Relaxed structures: Fm-3m HoAs(100) on P6/mmm HfB2(10-11)

5 cells of HoAs(100) on 6 of HfB2(10-11), with [031] along [10-1-2]; the film is strained by +3.1% and −3.2% in the plane and +0.3% along its normal. The learned potential PET-MAD placed the film on the substrate, for up to three pairs of terminations. DFT then relaxed up to 6 Å on each side of the interface, with the rest of the substrate held and the rest of the film rigid, and the same atoms of each slab alone.

The interface (20 As, 72 B, 36 Hf and 20 Ho atoms), relaxed in r2SCAN+rVV10:
148
Lattice="0 8.8179 0 -9.3983 0 0 0 0 35.84" pbc="T T F"
B -9.396 2.275 6.778
B -6.264 2.275 6.778
B -3.131 2.275 6.778
B -7.83 6.684 6.778
B -4.697 6.684 6.778
B -1.565 6.684 6.778
Hf -7.831 0.425 7.036
Hf -4.698 0.425 7.036
Hf -1.565 0.425 7.036
Hf -9.397 4.834 7.036
Hf -6.265 4.834 7.036
Hf -3.132 4.834 7.036
B -7.83 2.902 7.259
B -4.697 2.902 7.259
B -1.565 2.902 7.259
B -9.396 7.311 7.259
B -6.264 7.311 7.259
B -3.131 7.311 7.259
B -7.832 4.045 8.788
B -4.699 4.045 8.788
B -1.566 4.045 8.788
B -6.266 8.454 8.788
B -3.133 8.454 8.788
B 0 8.454 8.788
Hf -6.266 2.128 9.175
Hf -3.133 2.128 9.175
Hf -0.001 2.128 9.175
Hf -7.832 6.537 9.175
Hf -4.7 6.537 9.175
Hf -1.567 6.537 9.175
B -7.833 0.213 9.474
B -4.7 0.213 9.474
B -1.567 0.213 9.474
B -6.266 4.622 9.474
B -3.134 4.622 9.474
B -0.001 4.622 9.474
B -7.832 1.327 10.924
B -4.699 1.327 10.924
B -1.566 1.327 10.924
B -6.265 5.736 10.924
B -3.132 5.736 10.924
B 0 5.736 10.924
Hf -7.832 3.816 11.275
Hf -4.699 3.816 11.275
Hf -1.566 3.816 11.275
Hf -6.266 8.225 11.275
Hf -3.133 8.225 11.275
Hf 0 8.225 11.275
B -6.266 1.883 11.624
B -3.133 1.883 11.624
B 0 1.883 11.624
B -7.832 6.292 11.624
B -4.699 6.292 11.624
B -1.566 6.292 11.624
B -6.266 2.996 13.05
B -3.133 2.996 13.05
B 0 2.996 13.05
B -7.832 7.405 13.05
B -4.699 7.405 13.05
B -1.566 7.405 13.05
Hf -7.832 1.073 13.427
Hf -4.707 1.071 13.412
Hf -1.559 1.072 13.409
Hf -9.395 5.481 13.405
Hf -6.271 5.481 13.404
Hf -3.132 5.478 13.396
B -7.835 3.557 13.759
B -4.703 3.561 13.75
B -1.56 3.561 13.754
B -9.393 7.972 13.771
B -6.275 7.971 13.763
B -3.129 7.976 13.754
B -9.396 0.259 15.247
B -6.271 0.259 15.23
B -3.133 0.265 15.209
B -7.834 4.669 15.19
B -4.7 4.674 15.187
B -1.566 4.674 15.191
Hf -3.132 2.755 15.508
Hf -4.706 7.166 15.518
Hf -1.563 7.168 15.525
Hf -6.276 2.745 15.564
Hf 0 2.741 15.567
Hf -7.838 7.153 15.575
B -4.7 0.832 15.912
B -1.564 0.836 15.93
B -6.269 5.238 15.887
B -3.118 5.25 15.879
B -0.013 5.235 15.911
B -7.83 0.827 15.969
B -4.687 1.961 17.343
B -1.593 1.984 17.347
B -3.133 6.384 17.325
B -6.257 6.331 17.358
B -0.025 6.326 17.393
B -7.823 1.923 17.478
Hf -7.811 4.417 17.587
Hf -4.668 4.456 17.62
Hf -3.16 0.038 17.704
Hf -1.611 4.472 17.677
Hf -6.205 8.805 17.704
Hf -0.013 0.036 17.754
B -3.141 2.567 17.865
B -4.696 6.888 17.853
B -1.581 6.999 17.946
B -6.237 2.456 18.038
B -7.84 6.805 18.031
B 0 2.565 18.135
As -6.213 3.757 19.862
As -8.085 7.451 20.054
As -0.565 1.87 20.248
As -4.365 0.202 20.317
Ho -5.289 6.449 20.273
Ho -3.341 2.765 20.379
Ho -9.123 4.648 20.425
As -2.425 5.38 20.358
Ho -7.234 1.261 20.45
Ho -1.591 8.032 20.558
Ho -4.33 0.17 23.219
As -7.122 1.069 23.232
Ho -0.541 1.938 23.215
As -3.39 2.806 23.235
As -8.975 4.583 23.216
Ho -2.453 5.433 23.217
As -5.271 6.331 23.169
Ho -8.05 7.229 23.221
Ho -6.174 3.707 23.277
As -1.488 8.101 23.291
As -4.302 0.165 26.073
Ho -7.12 1.045 26.102
As -0.543 1.928 26.073
Ho -3.361 2.809 26.102
As -6.182 3.692 26.073
Ho -9 4.573 26.102
As -2.422 5.455 26.073
Ho -5.241 6.336 26.102
As -8.061 7.219 26.073
Ho -1.481 8.1 26.102
Ho -4.303 0.167 28.903
Ho -0.544 1.93 28.903
Ho -6.183 3.694 28.903
Ho -2.424 5.457 28.903
Ho -8.063 7.221 28.903
As -7.12 1.048 29.052
As -3.361 2.811 29.052
As -9 4.575 29.052
As -5.241 6.338 29.052
As -1.481 8.102 29.052

The strained slab of Fm-3m HoAs(100) alone (20 As and 20 Ho atoms), relaxed in r2SCAN+rVV10:
40
Lattice="0 8.8179 0 -9.3983 0 0 0 0 22.4" pbc="T T F"
As -4.339 0.183 6.828
As -0.58 1.947 6.828
As -6.219 3.71 6.828
As -2.46 5.474 6.828
As -8.099 7.237 6.828
Ho -7.16 1.065 6.997
Ho -3.4 2.829 6.997
Ho -9.039 4.592 6.997
Ho -5.28 6.356 6.997
Ho -1.521 8.12 6.997
Ho -4.34 0.182 9.753
As -7.159 1.064 9.796
Ho -0.581 1.946 9.753
As -3.4 2.828 9.796
Ho -6.22 3.709 9.753
As -9.039 4.591 9.796
Ho -2.46 5.473 9.753
As -5.28 6.355 9.796
Ho -8.099 7.237 9.753
As -1.52 8.118 9.796
As -4.34 0.181 12.639
As -0.581 1.944 12.639
As -6.22 3.708 12.639
As -2.461 5.471 12.639
As -8.1 7.235 12.639
Ho -7.159 1.062 12.668
Ho -3.399 2.825 12.668
Ho -9.038 4.589 12.668
Ho -5.279 6.352 12.668
Ho -1.52 8.116 12.668
Ho -4.342 0.183 15.468
Ho -0.582 1.947 15.468
Ho -6.221 3.71 15.468
Ho -2.462 5.474 15.468
Ho -8.101 7.237 15.468
As -7.159 1.064 15.617
As -3.399 2.827 15.617
As -9.038 4.591 15.617
As -5.279 6.354 15.617
As -1.52 8.118 15.617
